Relaxed crystal structures

KSnF3 (P-1), relaxed in r2SCAN:
{"group": "P-1", "cell": {"a": 7.995, "b": 9.964, "c": 10.248, "alpha": 80.89, "beta": 72.54, "gamma": 73.95}, "sites": [["K", "2i", 0.0445, 0.3814, 0.3616], ["K", "2i", 0.2397, 0.5197, 0.9885], ["K", "2i", 0.2442, 0.0102, 0.4897], ["K", "2i", 0.4472, 0.6506, 0.6083], ["Sn", "2i", 0.0385, 0.1216, 0.1446], ["Sn", "2i", 0.2314, 0.2482, 0.7455], ["Sn", "2i", 0.2916, 0.7145, 0.2571], ["Sn", "2i", 0.4734, 0.8557, 0.8702], ["F", "2i", 0.0514, 0.6339, 0.2342], ["F", "2i", 0.0628, 0.3241, 0.0787], ["F", "2i", 0.088, 0.8629, 0.3608], ["F", "2i", 0.1125, 0.8128, 0.6671], ["F", "2i", 0.2281, 0.7791, 0.8966], ["F", "2i", 0.2409, 0.2746, 0.5429], ["F", "2i", 0.244, 0.14, 0.2469], ["F", "2i", 0.264, 0.5767, 0.4273], ["F", "2i", 0.267, 0.4454, 0.7402], ["F", "2i", 0.422, 0.3547, 0.1654], ["F", "2i", 0.4545, 0.7861, 0.3581], ["F", "2i", 0.4462, 0.9052, 0.6746]]}

KSnF3 (Imm2), relaxed in r2SCAN:
{"group": "Imm2", "cell": {"a": 4.262, "b": 6.192, "c": 7.144}, "sites": [["K", "2a", 0, 0, 0.51], ["Sn", "2a", 0, 0, -0.011], ["F", "2b", 0, 0.5, 0.5841], ["F", "4d", 0, 0.2477, 0.1786]]}

KHgSnF6 (P-1), relaxed in r2SCAN:
{"group": "P-1", "cell": {"a": 5.833, "b": 5.92, "c": 10.47, "alpha": 74.3, "beta": 85.69, "gamma": 117.64}, "sites": [["K", "2i", 0.2885, 0.5971, 0.0924], ["Hg", "2i", 0.3012, -0.1188, 0.4527], ["Sn", "2i", 0.8805, 0.8521, 0.2313], ["F", "2i", 0.0166, 0.0793, 0.3478], ["F", "2i", 0.511, 0.6495, 0.3373], ["F", "2i", 0.9818, 0.6103, 0.3642], ["F", "2i", 0.7681, 0.6018, 0.1292], ["F", "2i", 0.253, 0.038, 0.1284], ["F", "2i", 0.8149, 0.1248, 0.1154]]}

KHgSnF6 (P1), relaxed in r2SCAN:
{"group": "P1", "cell": {"a": 4.908, "b": 7.795, "c": 8.633, "alpha": 83.92, "beta": 93.45, "gamma": 90.94}, "sites": [["K", "1a", 0.696, 0.268, 0.494], ["K", "1a", 0.2491, 0.7088, 0.5368], ["Hg", "1a", 0.1041, 0.4338, 0.1498], ["Hg", "1a", 0.906, 0.4767, 0.8723], ["Sn", "1a", 0.797, -0.0396, 0.2039], ["Sn", "1a", 0.2791, 0.0408, 0.8501], ["F", "1a", 0.223, 0.4111, 0.386], ["F", "1a", 0.7623, 0.5478, 0.6425], ["F", "1a", 0.109, 0.0521, 0.0653], ["F", "1a", 0.6029, 0.9345, 0.9882], ["F", "1a", -0.0116, 0.0033, 0.4002], ["F", "1a", 0.4746, 0.8653, 0.2999], ["F", "1a", -0.046, 0.1584, 0.7559], ["F", "1a", 0.4453, 1.0089, 0.6566], ["F", "1a", 0.6652, 0.1973, 0.1885], ["F", "1a", 0.9468, 0.7317, 0.2116], ["F", "1a", 0.4448, 0.2667, 0.8666], ["F", "1a", 0.1306, 0.8089, 0.8482]]}

K2Hg3Sn2F12 (C2/m), relaxed in r2SCAN:
{"group": "C2/m", "cell": {"a": 10.279, "b": 5.929, "c": 10.537, "beta": 94.36}, "sites": [["K", "4i", 0.1616, 0, 0.4209], ["Hg", "2a", 0, 0, 0], ["Hg", "4i", 0.215, 0, 0.8874], ["Sn", "4i", 0.4947, 0, 0.2774], ["F", "4i", 0.3724, 0, 0.5779], ["F", "4i", 0.378, 0, 0.1222], ["F", "8j", 0.1026, 0.2543, 0.6472], ["F", "8j", 0.1105, 0.2726, 0.201]]}
